Relaxed structures from a DFT study of Ca in place of Ga at the 180° domain wall on (21-30) in wurtzite GaN

They can include metastable forms and reference structures, such as a clean host or a free molecule. Learned potentials proposed many of the starting structures, and made any amorphous part.

The defect with the wall at one place (CaGa107N108, charge -1), relaxed in r2SCAN+rVV10:
216
Lattice="10.3488 0 0 0 8.4054 0 -0.0001 2.9988 28.1843" pbc="T T T"
N 2.78 0.245 0.388
N 7.954 0.245 0.389
Ga 4.755 0.261 0.397
Ga 9.929 0.262 0.396
N 0.192 2.03 0.736
Ga 2.168 2.013 0.742
N 5.365 2.031 0.74
Ga 7.341 2.013 0.743
N 2.776 5.659 1.436
N 7.948 5.659 1.436
Ga 9.928 5.664 1.444
Ga 4.754 5.662 1.451
Ga 2.146 7.444 1.744
Ga 7.319 7.444 1.745
N 0.207 7.452 1.75
N 5.381 7.452 1.755
N 2.79 2.653 2.447
Ga 4.731 2.65 2.447
N 7.964 2.653 2.448
Ga 9.906 2.651 2.44
N 0.205 4.442 2.782
Ga 2.147 4.449 2.788
N 5.377 4.442 2.796
Ga 7.319 4.449 2.789
N 2.785 8.053 3.478
Ga 4.731 8.056 3.493
N 7.959 8.054 3.478
Ga 9.906 8.056 3.485
N 0.199 1.447 3.817
Ga 2.147 1.445 3.833
N 5.373 1.448 3.83
Ga 7.32 1.445 3.834
N 2.787 5.05 4.517
Ga 4.732 5.049 4.533
N 7.959 5.05 4.518
Ga 9.906 5.052 4.512
N 0.199 6.849 4.852
N 5.373 6.85 4.865
Ga 2.149 6.85 4.867
Ga 7.323 6.851 4.868
N 2.788 2.047 5.556
Ga 4.735 2.046 5.569
N 7.961 2.048 5.557
Ga 9.911 2.046 5.553
N 0.203 3.845 5.866
Ga 2.15 3.848 5.906
N 5.373 3.847 5.907
Ga 7.32 3.848 5.907
N 2.788 7.451 6.592
Ga 4.736 7.45 6.607
N 7.962 7.452 6.593
Ga 9.912 7.451 6.593
N 0.202 0.843 6.921
Ga 2.15 0.845 6.949
N 5.376 0.845 6.947
Ga 7.325 0.847 6.952
N 2.794 4.448 7.627
N 7.958 4.45 7.628
Ga 9.909 4.45 7.595
Ga 4.739 4.447 7.652
N 0.202 6.238 7.951
Ga 2.15 6.245 7.982
Ga 7.32 6.249 7.983
N 5.375 6.251 7.983
N 2.79 1.444 8.671
Ga 4.736 1.448 8.689
N 7.969 1.446 8.672
Ga 9.922 1.447 8.665
N 0.206 3.257 8.935
Ga 2.148 3.245 9.021
N 5.382 3.245 9.027
Ga 7.327 3.244 9.024
N 2.796 6.848 9.704
Ga 4.735 6.849 9.732
Ga 9.913 6.824 9.699
N 7.967 6.851 9.705
N 0.21 8.6 9.995
Ga 2.148 8.642 10.069
N 5.384 8.646 10.063
Ga 7.324 8.647 10.069
N 2.821 3.854 10.734
N 7.979 3.856 10.746
Ga 9.928 3.858 10.688
Ga 4.747 3.857 10.782
N 0.193 5.646 11.07
Ga 2.171 5.631 11.073
N 5.368 5.645 11.08
Ga 7.348 5.642 11.076
Ga 9.943 9.271 11.7
N 0.279 2.577 11.831
N 2.805 9.25 11.761
Ga 4.767 9.288 11.789
N 7.959 9.266 11.764
Ga 2.176 2.626 12.103
Ga 7.371 2.639 12.128
N 5.404 2.653 12.137
N 2.239 6.248 12.909
Ga 0.257 6.319 12.928
Ga 5.431 6.276 12.928
N 7.393 6.273 12.905
Ga 2.839 8.022 13.27
N 4.815 8.042 13.278
Ga 8.045 8.032 13.272
N 10.018 8.111 13.251
Ca 0.037 3.215 13.93
N 2.385 3.223 13.906
Ga 5.44 3.257 13.989
N 7.486 3.253 13.988
Ga 2.869 5.012 14.259
N 4.83 5.06 14.298
Ga 8.021 5.109 14.306
N 9.898 5.322 14.346
Ga 0.264 8.608 15.035
N 2.219 8.638 14.993
Ga 5.448 8.638 14.99
N 7.379 8.618 14.991
Ga 2.864 2.045 15.301
N 4.832 2.032 15.355
Ga 8.014 1.998 15.401
N 9.887 1.846 15.587
N 2.232 5.632 16.02
Ga 5.437 5.652 16.044
N 7.371 5.649 16.064
Ga 0.277 5.655 16.051
Ga 2.853 7.436 16.375
N 4.8 7.45 16.392
Ga 8.051 7.437 16.39
N 9.99 7.421 16.455
Ga 0.27 2.601 17.132
N 2.227 2.63 17.073
Ga 5.435 2.642 17.089
N 7.368 2.645 17.119
Ga 2.848 4.435 17.406
N 4.796 4.443 17.428
Ga 8.035 4.439 17.419
N 9.985 4.422 17.435
N 2.222 8.043 18.122
Ga 5.448 8.047 18.112
Ga 0.269 8.055 18.144
N 7.396 8.051 18.126
Ga 2.858 9.843 18.457
N 4.803 9.842 18.479
Ga 8.043 9.848 18.477
N 9.984 9.838 18.557
Ga 5.449 5.043 19.148
Ga 0.27 5.039 19.154
N 2.22 5.041 19.156
N 7.398 5.045 19.165
Ga 2.861 6.842 19.494
N 4.811 6.843 19.507
Ga 8.037 6.845 19.5
N 9.984 6.836 19.528
Ga 0.28 10.449 20.24
N 2.229 10.448 20.208
Ga 5.449 10.447 20.197
N 7.395 10.449 20.217
Ga 2.864 3.844 20.533
N 4.812 3.844 20.545
Ga 8.038 3.844 20.54
N 9.986 3.847 20.561
Ga 0.276 7.444 21.242
N 2.226 7.445 21.238
Ga 5.452 7.445 21.229
N 7.399 7.447 21.242
Ga 2.867 9.245 21.58
N 4.814 9.244 21.59
Ga 8.039 9.246 21.586
N 9.987 9.239 21.618
Ga 0.278 4.448 22.278
N 2.227 4.446 22.276
Ga 5.452 4.444 22.268
N 7.4 4.446 22.28
Ga 2.866 6.245 22.615
N 4.814 6.244 22.623
Ga 8.04 6.245 22.617
N 9.988 6.244 22.634
Ga 0.279 9.846 23.33
N 2.229 9.848 23.321
Ga 5.452 9.847 23.314
N 7.401 9.849 23.325
Ga 2.869 3.244 23.649
N 4.815 3.244 23.659
Ga 8.043 3.244 23.651
N 9.99 3.245 23.666
Ga 5.455 6.847 24.346
Ga 0.28 6.848 24.352
N 2.228 6.844 24.353
N 7.402 6.845 24.355
Ga 2.87 8.642 24.692
N 4.816 8.644 24.703
Ga 8.044 8.642 24.694
N 9.99 8.643 24.713
Ga 0.28 3.846 25.394
Ga 5.455 3.845 25.39
N 2.223 3.851 25.385
N 7.397 3.851 25.387
Ga 2.87 5.643 25.735
N 4.811 5.64 25.732
Ga 8.044 5.643 25.737
N 9.985 5.64 25.736
N 2.22 9.247 26.428
N 7.393 9.247 26.429
Ga 0.282 9.255 26.441
Ga 5.455 9.255 26.437
Ga 2.848 11.037 26.731
N 4.827 11.04 26.744
Ga 8.021 11.036 26.732
N 10 11.04 26.745
Ga 0.259 6.28 27.439
N 2.235 6.263 27.441
Ga 5.433 6.279 27.439
N 7.408 6.262 27.442
Ga 2.847 8.032 27.784
N 4.822 8.048 27.793
Ga 8.019 8.032 27.784
N 9.994 8.047 27.791

The defect with the wall at one place (CaGa107N108, charge -1), relaxed in r2SCAN+rVV10:
216
Lattice="10.3488 0 0 0 8.4054 0 -0.0001 2.9988 28.1843" pbc="T T T"
N 2.78 0.245 0.388
N 7.954 0.245 0.389
Ga 4.755 0.261 0.398
Ga 9.929 0.262 0.396
N 0.192 2.031 0.737
Ga 2.168 2.013 0.743
N 5.365 2.031 0.74
Ga 7.341 2.013 0.743
N 2.775 5.659 1.435
N 7.948 5.659 1.435
Ga 9.928 5.664 1.444
Ga 4.754 5.663 1.45
Ga 2.145 7.444 1.745
Ga 7.319 7.444 1.744
N 0.207 7.452 1.75
N 5.38 7.452 1.756
N 2.789 2.653 2.448
Ga 4.73 2.651 2.447
N 7.963 2.653 2.448
Ga 9.905 2.651 2.441
N 0.204 4.443 2.781
Ga 2.146 4.449 2.787
N 5.376 4.443 2.796
Ga 7.318 4.449 2.787
N 2.784 8.054 3.479
Ga 4.73 8.056 3.493
N 7.958 8.054 3.477
Ga 9.905 8.057 3.485
N 0.198 1.447 3.818
Ga 2.145 1.445 3.834
N 5.371 1.449 3.83
Ga 7.319 1.445 3.834
N 2.785 5.051 4.516
Ga 4.73 5.05 4.532
N 7.957 5.051 4.515
Ga 9.904 5.053 4.511
N 0.197 6.85 4.853
Ga 2.147 6.851 4.868
N 5.371 6.851 4.865
Ga 7.321 6.852 4.867
N 2.786 2.047 5.557
Ga 4.733 2.047 5.569
N 7.959 2.049 5.556
Ga 9.909 2.046 5.554
N 0.201 3.846 5.863
Ga 2.147 3.849 5.904
N 5.371 3.848 5.904
Ga 7.317 3.849 5.903
N 2.785 7.452 6.594
Ga 4.733 7.452 6.607
N 7.959 7.453 6.591
Ga 9.909 7.453 6.594
N 0.199 0.845 6.924
N 5.373 0.847 6.947
Ga 2.147 0.847 6.951
Ga 7.323 0.848 6.952
N 2.791 4.449 7.623
Ga 4.735 4.448 7.647
N 7.955 4.451 7.622
Ga 9.904 4.45 7.59
N 0.199 6.236 7.951
Ga 2.148 6.245 7.987
N 5.371 6.25 7.982
Ga 7.318 6.25 7.981
N 2.787 1.448 8.675
Ga 4.735 1.448 8.692
N 7.967 1.448 8.674
Ga 9.922 1.448 8.671
N 0.202 3.262 8.932
N 5.378 3.249 9.023
Ga 7.323 3.249 9.019
Ga 2.144 3.253 9.02
N 2.786 6.842 9.71
N 7.958 6.846 9.7
Ga 9.908 6.824 9.694
Ga 4.73 6.853 9.725
N 0.202 8.599 9.999
Ga 2.145 8.641 10.064
Ga 7.323 8.646 10.062
N 5.378 8.651 10.066
N 2.812 3.864 10.731
N 7.971 3.862 10.737
Ga 9.922 3.856 10.683
Ga 4.742 3.852 10.774
Ga 2.145 5.644 11.12
N 0.198 5.653 11.102
N 5.374 5.651 11.102
Ga 7.314 5.65 11.1
Ga 9.924 9.245 11.732
N 0.271 2.562 11.813
N 2.814 9.233 11.784
N 7.975 9.25 11.789
Ga 4.74 9.267 11.818
Ga 2.17 2.63 12.086
N 5.397 2.647 12.125
Ga 7.369 2.643 12.112
N 2.784 6.265 12.823
Ga 4.759 6.286 12.826
N 7.918 6.281 12.79
Ga 9.909 6.351 12.822
Ga 2.167 8.044 13.167
Ga 7.333 8.049 13.164
N 0.199 8.117 13.16
N 5.358 8.063 13.177
Ca 0.037 3.212 13.913
N 2.373 3.213 13.897
N 7.485 3.245 13.976
Ga 5.445 3.261 13.975
Ga 2.845 4.985 14.297
N 4.852 5.045 14.316
Ga 8.012 5.083 14.336
N 9.926 5.297 14.377
N 2.24 8.638 15.019
Ga 5.422 8.649 15.031
N 7.387 8.621 15.023
Ga 0.25 8.609 15.069
Ga 2.864 2.037 15.294
N 4.827 2.042 15.349
Ga 8.016 1.991 15.393
N 9.888 1.854 15.582
N 2.236 5.632 16.032
Ga 5.443 5.649 16.037
Ga 0.287 5.655 16.058
N 7.372 5.652 16.069
Ga 2.858 7.435 16.374
N 4.798 7.441 16.397
Ga 8.056 7.438 16.385
N 9.991 7.417 16.465
Ga 0.275 2.605 17.131
N 2.231 2.631 17.07
Ga 5.439 2.646 17.087
N 7.372 2.647 17.114
Ga 2.857 4.431 17.415
N 4.803 4.445 17.431
Ga 8.042 4.437 17.422
N 9.99 4.423 17.442
N 2.226 8.04 18.125
Ga 5.455 8.046 18.117
N 7.401 8.049 18.128
Ga 0.275 8.056 18.152
Ga 2.861 9.842 18.454
N 4.808 9.842 18.475
Ga 8.045 9.848 18.473
N 9.988 9.839 18.554
Ga 5.454 5.043 19.149
Ga 0.274 5.038 19.159
N 2.225 5.041 19.16
N 7.402 5.045 19.166
Ga 2.865 6.841 19.497
N 4.815 6.843 19.509
Ga 8.041 6.846 19.501
N 9.988 6.835 19.532
Ga 0.284 10.449 20.239
N 2.233 10.447 20.207
Ga 5.452 10.446 20.195
N 7.398 10.448 20.215
Ga 2.868 3.843 20.535
N 4.816 3.843 20.546
Ga 8.041 3.843 20.541
N 9.989 3.846 20.564
Ga 0.28 7.444 21.245
N 2.23 7.445 21.241
Ga 5.455 7.445 21.231
N 7.403 7.447 21.244
Ga 2.87 9.245 21.579
N 4.817 9.244 21.589
Ga 8.042 9.246 21.585
N 9.99 9.239 21.617
Ga 0.281 4.447 22.28
N 2.23 4.445 22.277
Ga 5.455 4.443 22.269
N 7.403 4.446 22.28
Ga 2.869 6.244 22.616
N 4.817 6.243 22.623
Ga 8.043 6.245 22.619
N 9.99 6.243 22.636
Ga 0.281 9.846 23.33
N 2.231 9.848 23.321
Ga 5.454 9.847 23.314
N 7.403 9.849 23.324
Ga 2.871 3.244 23.65
N 4.817 3.244 23.66
Ga 8.045 3.244 23.652
N 9.992 3.244 23.667
Ga 5.457 6.847 24.346
Ga 0.282 6.848 24.354
N 2.23 6.844 24.354
N 7.404 6.844 24.355
Ga 2.872 8.641 24.692
N 4.818 8.644 24.703
Ga 8.045 8.642 24.694
N 9.991 8.643 24.713
Ga 0.282 3.845 25.395
Ga 5.456 3.844 25.391
N 2.225 3.851 25.386
N 7.398 3.851 25.387
Ga 2.871 5.642 25.736
N 4.812 5.64 25.733
Ga 8.045 5.642 25.737
N 9.986 5.64 25.737
N 2.221 9.247 26.427
N 7.394 9.247 26.428
Ga 0.283 9.256 26.441
Ga 5.456 9.255 26.437
Ga 2.848 11.036 26.731
N 4.827 11.041 26.744
Ga 8.022 11.036 26.732
N 10.001 11.04 26.746
Ga 0.26 6.28 27.44
N 2.236 6.263 27.442
Ga 5.433 6.28 27.439
N 7.409 6.262 27.443
Ga 2.848 8.032 27.784
N 4.822 8.048 27.793
Ga 8.019 8.032 27.784
N 9.994 8.047 27.791

The defect with the wall at one place (CaGa107N108, charge -1), relaxed in r2SCAN+rVV10:
216
Lattice="10.3488 0 0 0 8.4054 0 -0.0001 2.9988 28.1843" pbc="T T T"
N 2.783 0.245 0.391
N 7.956 0.245 0.391
Ga 4.758 0.261 0.399
Ga 9.931 0.262 0.399
N 0.195 2.031 0.739
Ga 2.17 2.013 0.744
N 5.368 2.031 0.741
Ga 7.343 2.013 0.745
N 2.778 5.66 1.437
N 7.95 5.659 1.437
Ga 9.93 5.665 1.447
Ga 4.756 5.663 1.451
Ga 2.148 7.444 1.747
Ga 7.321 7.444 1.748
N 0.209 7.452 1.753
N 5.383 7.453 1.757
N 2.792 2.654 2.449
Ga 4.733 2.651 2.447
N 7.966 2.654 2.45
Ga 9.907 2.652 2.443
N 0.206 4.444 2.785
N 5.379 4.443 2.796
Ga 7.321 4.45 2.79
Ga 2.148 4.45 2.789
N 2.786 8.055 3.48
Ga 4.732 8.057 3.494
N 7.96 8.055 3.481
Ga 9.907 8.058 3.488
N 0.2 1.448 3.82
Ga 2.147 1.446 3.835
N 5.374 1.45 3.83
Ga 7.321 1.446 3.836
N 2.788 5.053 4.516
Ga 4.733 5.052 4.532
N 7.959 5.051 4.519
Ga 9.906 5.054 4.515
N 0.199 6.851 4.856
Ga 2.149 6.853 4.869
N 5.374 6.852 4.866
Ga 7.324 6.853 4.871
Ga 4.735 2.049 5.567
N 7.961 2.05 5.558
Ga 9.91 2.049 5.555
N 2.788 2.05 5.557
N 0.202 3.848 5.869
N 5.373 3.849 5.902
Ga 2.149 3.852 5.904
Ga 7.32 3.85 5.909
N 2.788 7.455 6.594
Ga 4.736 7.454 6.608
N 7.961 7.453 6.597
Ga 9.911 7.454 6.598
N 0.202 0.847 6.925
N 5.375 0.849 6.944
Ga 7.325 0.849 6.954
Ga 2.149 0.85 6.95
N 2.793 4.454 7.622
Ga 4.738 4.451 7.644
N 7.958 4.451 7.63
Ga 9.906 4.454 7.597
N 0.202 6.241 7.956
Ga 2.151 6.25 7.986
Ga 7.322 6.25 7.991
N 5.374 6.252 7.982
N 7.969 1.448 8.674
Ga 9.922 1.45 8.67
N 2.788 1.454 8.674
Ga 4.737 1.451 8.687
N 0.2 3.264 8.942
N 5.384 3.25 9.015
Ga 7.331 3.248 9.034
Ga 2.143 3.259 9.018
N 7.962 6.844 9.715
Ga 9.913 6.828 9.703
N 2.792 6.852 9.707
Ga 4.74 6.852 9.729
N 0.202 8.609 10.003
Ga 2.143 8.649 10.06
Ga 7.327 8.649 10.066
N 5.381 8.653 10.056
N 2.819 3.877 10.722
Ga 9.917 3.854 10.696
N 7.959 3.843 10.762
Ga 4.753 3.864 10.753
Ga 7.334 5.644 11.116
N 0.197 5.656 11.104
Ga 2.147 5.654 11.106
N 5.388 5.66 11.108
Ga 9.915 9.257 11.734
N 0.304 2.569 11.829
N 2.818 9.238 11.782
Ga 4.747 9.249 11.805
N 7.962 9.251 11.79
Ga 2.175 2.636 12.073
N 5.354 2.651 12.136
Ga 7.316 2.642 12.185
N 2.816 6.275 12.821
N 7.963 6.24 12.852
Ga 4.744 6.273 12.853
Ga 9.909 6.317 12.859
N 0.176 8.119 13.147
Ga 7.352 8.039 13.166
Ga 2.15 8.054 13.151
N 5.373 8.056 13.164
N 7.804 3.21 13.921
Ca 10.14 3.228 13.877
N 2.7 3.265 13.856
Ga 4.742 3.282 13.864
Ga 7.337 5.002 14.221
Ga 2.182 5.105 14.221
N 5.332 5.064 14.223
N 0.273 5.327 14.265
N 2.224 8.625 15.013
N 7.392 8.621 15.02
Ga 5.429 8.669 15.01
Ga 0.24 8.598 15.059
Ga 2.813 2.007 15.359
N 4.784 2.032 15.358
Ga 8.027 1.992 15.381
N 9.93 1.849 15.59
N 2.285 5.643 16.103
N 7.397 5.641 16.069
Ga 0.29 5.67 16.109
Ga 5.421 5.659 16.067
Ga 2.872 7.439 16.381
Ga 8.041 7.425 16.374
N 4.809 7.457 16.388
N 9.971 7.414 16.457
Ga 0.27 2.599 17.144
N 2.221 2.636 17.098
Ga 5.45 2.641 17.063
N 7.38 2.637 17.104
Ga 2.877 4.427 17.433
N 4.817 4.434 17.436
Ga 8.042 4.431 17.408
N 9.989 4.417 17.446
N 2.225 8.047 18.13
N 7.402 8.042 18.126
Ga 0.272 8.054 18.148
Ga 5.46 8.05 18.117
Ga 2.867 9.84 18.472
N 4.814 9.846 18.471
Ga 8.043 9.841 18.47
N 9.984 9.832 18.563
Ga 0.28 5.033 19.166
N 2.229 5.036 19.174
Ga 5.464 5.039 19.155
N 7.41 5.038 19.164
Ga 2.865 6.84 19.498
N 4.817 6.84 19.505
Ga 8.044 6.84 19.498
N 9.992 6.832 19.53
Ga 0.285 10.444 20.245
N 2.235 10.447 20.217
Ga 5.456 10.445 20.193
N 7.401 10.445 20.214
Ga 2.872 3.842 20.547
N 4.82 3.842 20.549
Ga 8.045 3.839 20.54
N 9.993 3.841 20.568
Ga 0.283 7.441 21.245
N 2.233 7.443 21.244
Ga 5.458 7.443 21.229
N 7.406 7.442 21.242
Ga 2.873 9.242 21.586
N 4.821 9.242 21.589
Ga 8.044 9.242 21.585
N 9.992 9.235 21.622
Ga 0.284 4.444 22.284
N 2.233 4.444 22.286
Ga 5.459 4.441 22.272
N 7.407 4.443 22.281
Ga 2.872 6.243 22.619
N 4.821 6.242 22.624
Ga 8.046 6.242 22.619
N 9.993 6.241 22.637
Ga 0.284 9.843 23.334
N 2.234 9.846 23.326
Ga 5.458 9.845 23.315
N 7.406 9.846 23.325
Ga 2.874 3.241 23.656
N 4.821 3.242 23.662
Ga 8.048 3.241 23.654
N 9.995 3.241 23.671
Ga 5.46 6.846 24.347
Ga 0.285 6.846 24.355
N 2.233 6.843 24.357
N 7.407 6.842 24.356
Ga 2.876 8.64 24.695
N 4.821 8.643 24.704
Ga 8.048 8.64 24.695
N 9.994 8.641 24.716
Ga 0.285 3.844 25.398
N 2.227 3.85 25.39
Ga 5.459 3.843 25.393
N 7.402 3.849 25.389
Ga 2.874 5.641 25.739
N 4.816 5.639 25.734
Ga 8.048 5.641 25.738
N 9.989 5.638 25.739
N 2.224 9.246 26.43
N 7.397 9.246 26.43
Ga 0.285 9.254 26.444
Ga 5.459 9.254 26.438
Ga 2.851 11.035 26.735
N 4.83 11.039 26.747
Ga 8.025 11.035 26.734
N 10.004 11.039 26.749
Ga 0.263 6.28 27.442
N 2.239 6.262 27.444
Ga 5.437 6.279 27.44
N 7.412 6.261 27.444
Ga 2.85 8.032 27.787
N 4.825 8.048 27.794
Ga 8.022 8.031 27.786
N 9.997 8.047 27.794

The defect with the wall at one place (CaGa107N108, charge -1), relaxed in r2SCAN+rVV10:
216
Lattice="10.3488 0 0 0 8.4054 0 -0.0001 2.9988 28.1843" pbc="T T T"
N 2.783 0.245 0.392
N 7.956 0.244 0.39
Ga 4.758 0.262 0.4
Ga 9.932 0.262 0.398
N 0.194 2.031 0.739
Ga 2.17 2.013 0.745
N 5.368 2.032 0.742
Ga 7.344 2.013 0.744
N 2.777 5.659 1.439
N 7.949 5.658 1.437
Ga 9.929 5.664 1.448
Ga 4.755 5.663 1.453
Ga 2.146 7.444 1.747
Ga 7.32 7.443 1.746
N 0.208 7.452 1.753
N 5.382 7.452 1.758
Ga 4.731 2.651 2.448
N 7.964 2.653 2.45
Ga 9.905 2.651 2.443
N 2.79 2.653 2.45
N 0.204 4.442 2.787
Ga 2.146 4.449 2.79
N 5.377 4.442 2.797
Ga 7.319 4.449 2.789
N 2.783 8.054 3.481
Ga 4.729 8.056 3.494
N 7.957 8.053 3.48
Ga 9.904 8.057 3.488
N 0.197 1.447 3.821
Ga 2.144 1.445 3.836
N 5.371 1.448 3.831
Ga 7.318 1.445 3.836
Ga 4.729 5.05 4.533
N 7.956 5.05 4.518
N 2.783 5.05 4.519
Ga 9.903 5.051 4.517
N 0.195 6.849 4.856
N 5.37 6.85 4.866
Ga 2.145 6.851 4.869
Ga 7.319 6.851 4.869
N 2.783 2.048 5.559
Ga 4.73 2.046 5.569
N 7.956 2.048 5.558
Ga 9.906 2.046 5.557
N 0.197 3.846 5.874
Ga 2.144 3.849 5.907
N 5.368 3.846 5.903
Ga 7.315 3.848 5.907
N 2.782 7.452 6.594
Ga 4.73 7.451 6.607
N 7.956 7.452 6.594
Ga 9.906 7.452 6.597
N 0.196 0.844 6.927
N 5.369 0.846 6.946
Ga 2.143 0.847 6.953
Ga 7.319 0.847 6.952
N 2.785 4.449 7.627
Ga 4.73 4.447 7.645
N 7.952 4.45 7.627
Ga 9.901 4.45 7.604
N 0.195 6.24 7.957
Ga 2.143 6.247 7.986
N 5.368 6.248 7.981
Ga 7.315 6.248 7.987
N 2.78 1.449 8.676
Ga 4.729 1.448 8.689
N 7.96 1.446 8.673
Ga 9.913 1.447 8.672
N 5.374 3.247 9.018
Ga 7.322 3.248 9.027
N 0.192 3.258 8.953
Ga 2.136 3.253 9.025
N 2.784 6.848 9.706
Ga 4.73 6.848 9.725
N 7.955 6.845 9.707
Ga 9.904 6.83 9.701
N 0.193 8.611 10.011
Ga 2.137 8.646 10.068
N 5.373 8.647 10.058
Ga 7.321 8.647 10.067
Ga 9.914 3.846 10.709
N 2.8 3.868 10.734
N 7.952 3.846 10.752
Ga 4.733 3.857 10.759
Ga 7.325 5.647 11.107
N 0.188 5.655 11.096
Ga 2.137 5.652 11.106
N 5.378 5.655 11.105
Ga 9.911 9.259 11.742
N 2.799 9.226 11.79
Ga 4.731 9.244 11.801
N 7.951 9.25 11.789
N 0.286 2.579 11.879
Ga 2.162 2.631 12.1
N 5.324 2.645 12.138
Ga 7.28 2.642 12.146
N 2.799 6.27 12.818
Ga 4.728 6.264 12.845
N 7.955 6.251 12.838
Ga 9.909 6.301 12.849
N 0.186 8.11 13.169
Ga 2.128 8.052 13.194
N 5.391 8.053 13.188
Ga 7.331 8.05 13.196
N 2.739 3.238 13.89
N 7.747 3.235 13.885
Ca 9.975 3.229 13.907
Ga 4.71 3.253 13.905
Ga 7.292 5.03 14.19
Ga 2.178 5.08 14.21
N 5.298 5.063 14.222
N 0.268 5.297 14.249
N 2.803 8.631 14.9
N 7.942 8.646 14.921
Ga 9.938 8.624 14.949
Ga 4.759 8.667 14.905
Ga 7.297 2.016 15.249
Ga 2.185 1.992 15.3
N 5.308 2.04 15.29
N 0.282 1.847 15.483
N 7.391 5.628 16.049
N 2.279 5.64 16.092
Ga 0.292 5.684 16.088
Ga 5.418 5.659 16.062
Ga 2.859 7.417 16.411
N 4.838 7.439 16.419
Ga 8.004 7.395 16.409
N 9.961 7.405 16.47
N 7.406 2.635 17.107
N 2.295 2.664 17.147
Ga 5.424 2.65 17.122
Ga 0.304 2.616 17.183
Ga 2.896 4.442 17.436
N 4.831 4.448 17.445
Ga 8.055 4.42 17.39
N 9.999 4.422 17.433
Ga 5.467 8.049 18.119
N 7.403 8.047 18.133
Ga 0.281 8.059 18.126
N 2.229 8.057 18.131
Ga 2.885 9.846 18.479
N 4.825 9.837 18.494
Ga 8.049 9.845 18.459
N 9.986 9.834 18.545
Ga 0.288 5.044 19.158
N 7.423 5.041 19.152
N 2.237 5.051 19.178
Ga 5.478 5.05 19.162
Ga 2.873 6.847 19.505
N 4.824 6.846 19.515
Ga 8.057 6.84 19.5
N 10.003 6.842 19.524
Ga 0.292 10.446 20.237
N 2.24 10.448 20.224
Ga 5.469 10.448 20.209
N 7.413 10.447 20.21
Ga 2.877 3.846 20.543
N 4.828 3.845 20.549
Ga 8.054 3.843 20.533
N 10.002 3.845 20.558
Ga 0.29 7.444 21.241
Ga 5.465 7.446 21.235
N 7.413 7.445 21.241
N 2.24 7.45 21.248
Ga 2.879 9.247 21.592
N 4.827 9.245 21.597
Ga 8.052 9.245 21.583
N 9.999 9.239 21.616
Ga 0.291 4.447 22.278
N 2.24 4.447 22.285
Ga 5.465 4.444 22.273
N 7.413 4.445 22.276
Ga 2.878 6.246 22.621
N 4.826 6.244 22.627
Ga 8.052 6.244 22.618
N 10 6.244 22.633
Ga 0.289 9.846 23.331
N 2.239 9.85 23.331
Ga 5.464 9.848 23.321
N 7.412 9.848 23.323
Ga 2.879 3.245 23.656
N 4.826 3.245 23.664
Ga 8.053 3.244 23.651
N 10 3.245 23.667
Ga 5.464 6.848 24.35
Ga 0.289 6.848 24.353
N 2.238 6.845 24.358
N 7.412 6.844 24.355
Ga 2.88 8.642 24.698
N 4.825 8.644 24.707
Ga 8.053 8.641 24.694
N 9.999 8.643 24.713
Ga 0.288 3.845 25.396
Ga 5.463 3.845 25.394
N 2.231 3.852 25.391
N 7.405 3.851 25.387
Ga 2.877 5.643 25.74
N 4.819 5.64 25.736
Ga 8.051 5.642 25.738
N 9.992 5.64 25.737
N 2.226 9.247 26.432
N 7.4 9.247 26.429
Ga 0.288 9.255 26.443
Ga 5.462 9.255 26.441
Ga 2.853 11.036 26.735
N 4.833 11.041 26.748
Ga 8.027 11.036 26.732
N 10.006 11.04 26.747
Ga 0.264 6.28 27.442
N 2.24 6.262 27.445
Ga 5.438 6.28 27.442
N 7.414 6.261 27.444
Ga 2.851 8.032 27.788
N 4.826 8.049 27.796
Ga 8.024 8.031 27.785
N 9.999 8.047 27.794
